Relaxed structures: Fm-3m RbF(100) on R-3m SrCN2(11-20)

7 cells of RbF(100) on 3 of SrCN2(11-20), with [001] along [1-10-1]; the film is strained by −0.9% and −4.4% in the plane and +1.4% along its normal. The learned potential PET-MAD placed the film on the substrate, for up to three pairs of terminations. DFT then relaxed up to 6 Å on each side of the interface, with the rest of the substrate held and the rest of the film rigid, and the same atoms of each slab alone.

The interface (30 C, 49 F, 60 N, 49 Rb and 30 Sr atoms), relaxed in r2SCAN+rVV10:
218
Lattice="5.533 0 0 2.597 18.7085 0 0 0 51.2" pbc="T T F"
C 2.785 0.012 6.882
N 3.799 0.703 6.89
N 4.482 5.555 6.911
C 5.495 6.248 6.882
N 0.976 6.94 6.89
N 1.659 11.791 6.911
C 2.672 12.485 6.882
N 3.686 13.176 6.89
N 4.369 18.028 6.911
Sr 4.147 3.13 6.971
Sr 1.325 9.366 6.971
Sr 4.035 15.602 6.971
Sr 0.011 0.004 8.692
Sr 2.721 6.241 8.692
Sr 5.431 12.477 8.692
N 5.787 2.61 8.804
C 1.369 3.121 8.798
N 2.483 3.634 8.782
N 2.965 8.847 8.804
C 4.079 9.357 8.798
N 5.193 9.87 8.782
N 5.675 15.083 8.804
C 6.789 15.593 8.798
N 2.37 16.106 8.782
C 2.769 -0.001 10.74
N 3.892 0.503 10.739
C 5.48 6.236 10.74
N 1.069 6.739 10.739
C 2.656 12.472 10.74
N 3.779 12.975 10.739
Sr 4.125 3.118 10.791
N 4.357 5.734 10.751
Sr 1.302 9.355 10.791
N 7.067 11.97 10.751
Sr 4.011 15.591 10.791
N 4.244 18.206 10.751
Sr 0 0 12.744
N 5.765 2.61 12.744
C 1.355 3.118 12.744
N 2.478 3.626 12.744
Sr 2.71 6.236 12.744
N 2.942 8.846 12.744
C 4.065 9.354 12.744
N 5.188 9.863 12.744
Sr 5.42 12.472 12.744
N 5.652 15.082 12.744
C 6.775 15.59 12.744
N 2.365 16.099 12.744
C 2.767 0 14.72
N 3.889 0.508 14.72
Sr 4.122 3.118 14.72
N 4.354 5.728 14.72
C 5.476 6.236 14.72
N 1.066 6.744 14.72
Sr 1.298 9.354 14.72
N 7.064 11.964 14.72
C 2.654 12.472 14.72
N 3.776 12.981 14.72
Sr 4.008 15.59 14.72
N 4.241 18.2 14.72
Sr 0 0 16.696
N 5.765 2.61 16.696
C 1.355 3.118 16.696
N 2.478 3.626 16.696
Sr 2.71 6.236 16.696
N 2.942 8.846 16.696
C 4.065 9.354 16.696
N 5.188 9.863 16.696
Sr 5.42 12.472 16.696
N 5.652 15.082 16.696
C 6.775 15.59 16.696
N 2.365 16.099 16.696
C 2.767 0 18.672
N 3.889 0.508 18.672
Sr 4.122 3.118 18.672
N 4.354 5.728 18.672
C 5.476 6.236 18.672
N 1.066 6.744 18.672
Sr 1.298 9.354 18.672
N 7.064 11.964 18.672
C 2.654 12.472 18.672
N 3.776 12.981 18.672
Sr 4.008 15.59 18.672
N 4.241 18.2 18.672
Sr 5.502 0.026 20.605
C 1.301 3.141 20.637
N 2.421 3.647 20.59
N 2.979 8.822 20.623
C 4.097 9.337 20.648
Sr 5.458 12.458 20.615
N 5.707 15.074 20.566
C 6.823 15.59 20.624
N 5.713 2.633 20.683
Sr 2.701 6.234 20.671
N 5.214 9.852 20.671
N 2.405 16.108 20.681
N 3.683 0.521 22.417
N 1.75 11.899 22.464
C 2.554 0.051 22.556
Sr 3.981 3.134 22.64
C 2.839 12.457 22.582
Sr 4.14 15.633 22.626
N 4.313 5.714 22.738
C 5.435 6.217 22.712
N 1.027 6.719 22.691
Sr 1.377 9.301 22.657
N 3.924 13.02 22.704
N 4.038 18.27 22.708
N 6.056 15.042 24.169
N 2.128 3.649 24.425
Sr 5.8 12.559 24.377
C 7.136 15.591 24.374
Sr 7.672 18.599 24.401
N 5.578 2.341 24.515
C 1.094 2.983 24.451
N 3.174 8.706 24.512
C 4.183 9.412 24.472
N 5.199 10.11 24.451
N 2.667 16.146 24.646
Sr 2.627 6.175 24.683
F 6.716 18.299 26.635
F 1.428 7.105 26.748
F 6.545 12.695 26.688
F 3.724 5.12 26.803
Rb 3.765 2.323 26.917
Rb 1.377 9.903 26.9
Rb 0.909 4.482 27.176
Rb 6.708 15.483 27.226
Rb 3.988 17.969 27.224
Rb 4.26 7.695 27.252
Rb 3.756 12.815 27.272
F 1.104 1.875 27.552
F 4.067 10.258 27.595
F 3.989 15.38 27.665
F 1.097 4.781 30.004
Rb 3.867 4.758 29.984
Rb 1.247 7.436 30.009
F 4.015 7.411 30.047
F 6.729 10.084 30.049
Rb 6.583 12.751 29.968
Rb 6.641 18.168 29.974
F 3.918 2.117 30.052
F 3.809 12.776 30.069
F 6.653 15.461 30.081
F 3.878 18.108 30.052
Rb 1.157 2.074 30.16
Rb 3.954 10.111 30.194
Rb 3.878 15.445 30.246
F 1.207 2.089 32.908
Rb 3.974 2.089 32.908
Rb 1.183 4.761 32.908
F 3.95 4.761 32.908
F 1.159 7.434 32.908
Rb 3.925 7.434 32.908
F 3.901 10.107 32.908
Rb 6.668 10.107 32.908
Rb 3.877 12.779 32.908
F 6.643 12.779 32.908
F 3.853 15.452 32.908
Rb 6.619 15.452 32.908
Rb 3.829 18.125 32.908
F 6.595 18.125 32.908
Rb 1.207 2.089 35.74
F 3.974 2.089 35.74
F 1.183 4.761 35.74
Rb 3.95 4.761 35.74
Rb 1.159 7.434 35.74
F 3.925 7.434 35.74
Rb 3.901 10.107 35.74
F 6.668 10.107 35.74
F 3.877 12.779 35.74
Rb 6.643 12.779 35.74
Rb 3.853 15.452 35.74
F 6.619 15.452 35.74
F 3.829 18.125 35.74
Rb 6.595 18.125 35.74
F 1.207 2.089 38.573
Rb 3.974 2.089 38.573
Rb 1.183 4.761 38.573
F 3.95 4.761 38.573
F 1.159 7.434 38.573
Rb 3.925 7.434 38.573
F 3.901 10.107 38.573
Rb 6.668 10.107 38.573
Rb 3.877 12.779 38.573
F 6.643 12.779 38.573
F 3.853 15.452 38.573
Rb 6.619 15.452 38.573
Rb 3.829 18.125 38.573
F 6.595 18.125 38.573
Rb 1.215 2.096 41.4
F 3.976 2.096 41.434
F 1.185 4.769 41.434
Rb 3.958 4.768 41.4
Rb 1.167 7.441 41.4
F 3.928 7.441 41.434
Rb 3.909 10.114 41.4
F 6.67 10.114 41.434
F 3.879 12.787 41.434
Rb 6.652 12.786 41.4
Rb 3.861 15.459 41.4
F 6.621 15.459 41.434
F 3.831 18.132 41.434
Rb 6.603 18.131 41.4
F 1.205 2.089 44.182
Rb 3.972 2.089 44.247
Rb 1.182 4.761 44.247
F 3.947 4.761 44.182
F 1.156 7.434 44.182
Rb 3.924 7.434 44.247
F 3.898 10.107 44.182
Rb 6.666 10.107 44.247
Rb 3.876 12.779 44.247
F 6.641 12.779 44.182
F 3.85 15.452 44.182
Rb 6.618 15.452 44.247
Rb 3.827 18.125 44.247
F 6.592 18.125 44.182

The strained slab of Fm-3m RbF(100) alone (49 F and 49 Rb atoms), relaxed in r2SCAN+rVV10:
98
Lattice="5.533 0 0 2.597 18.7085 0 0 0 30.24" pbc="T T F"
Rb 3.939 2.095 6.612
Rb 1.141 4.775 6.616
Rb 3.885 7.438 6.622
Rb 6.621 10.116 6.607
Rb 3.834 12.787 6.617
Rb 6.577 15.46 6.613
Rb 3.792 18.134 6.618
F 1.173 2.098 6.687
F 3.908 4.767 6.684
F 1.116 7.445 6.685
F 3.852 10.114 6.685
F 6.598 12.788 6.68
F 3.811 15.46 6.688
F 6.558 18.131 6.68
F 3.939 2.096 9.434
F 1.141 4.772 9.436
F 3.885 7.441 9.439
F 6.62 10.116 9.433
F 3.831 12.788 9.434
F 6.578 15.46 9.439
F 3.792 18.134 9.435
Rb 1.175 2.099 9.469
Rb 3.909 4.767 9.475
Rb 1.121 7.443 9.475
Rb 3.857 10.114 9.468
Rb 6.6 12.788 9.471
Rb 3.814 15.461 9.475
Rb 6.561 18.13 9.471
F 1.169 2.095 12.294
Rb 3.936 2.095 12.294
Rb 1.145 4.768 12.294
F 3.911 4.768 12.294
F 1.121 7.441 12.294
Rb 3.887 7.441 12.294
F 3.863 10.113 12.294
Rb 6.63 10.113 12.294
Rb 3.839 12.786 12.294
F 6.605 12.786 12.294
F 3.815 15.459 12.294
Rb 6.581 15.459 12.294
Rb 3.79 18.131 12.294
F 6.557 18.131 12.294
Rb 1.169 2.095 15.126
F 3.936 2.095 15.126
F 1.145 4.768 15.126
Rb 3.911 4.768 15.126
Rb 1.121 7.441 15.126
F 3.887 7.441 15.126
Rb 3.863 10.113 15.126
F 6.63 10.113 15.126
F 3.839 12.786 15.126
Rb 6.605 12.786 15.126
Rb 3.815 15.459 15.126
F 6.581 15.459 15.126
F 3.79 18.131 15.126
Rb 6.557 18.131 15.126
F 1.169 2.095 17.959
Rb 3.936 2.095 17.959
Rb 1.145 4.768 17.959
F 3.911 4.768 17.959
F 1.121 7.441 17.959
Rb 3.887 7.441 17.959
F 3.863 10.113 17.959
Rb 6.63 10.113 17.959
Rb 3.839 12.786 17.959
F 6.605 12.786 17.959
F 3.815 15.459 17.959
Rb 6.581 15.459 17.959
Rb 3.79 18.131 17.959
F 6.557 18.131 17.959
Rb 1.177 2.102 20.786
F 3.938 2.103 20.82
F 1.147 4.775 20.82
Rb 3.92 4.775 20.786
Rb 1.129 7.447 20.786
F 3.889 7.448 20.82
Rb 3.871 10.12 20.786
F 6.632 10.12 20.82
F 3.841 12.793 20.82
Rb 6.613 12.793 20.786
Rb 3.823 15.465 20.786
F 6.583 15.466 20.82
F 3.792 18.138 20.82
Rb 6.565 18.138 20.786
F 1.166 2.095 23.568
Rb 3.934 2.095 23.633
Rb 1.143 4.768 23.633
F 3.909 4.768 23.568
F 1.118 7.44 23.568
Rb 3.886 7.441 23.633
F 3.86 10.113 23.568
Rb 6.628 10.113 23.633
Rb 3.837 12.786 23.633
F 6.603 12.786 23.568
F 3.812 15.458 23.568
Rb 6.58 15.459 23.633
Rb 3.789 18.131 23.633
F 6.554 18.131 23.568
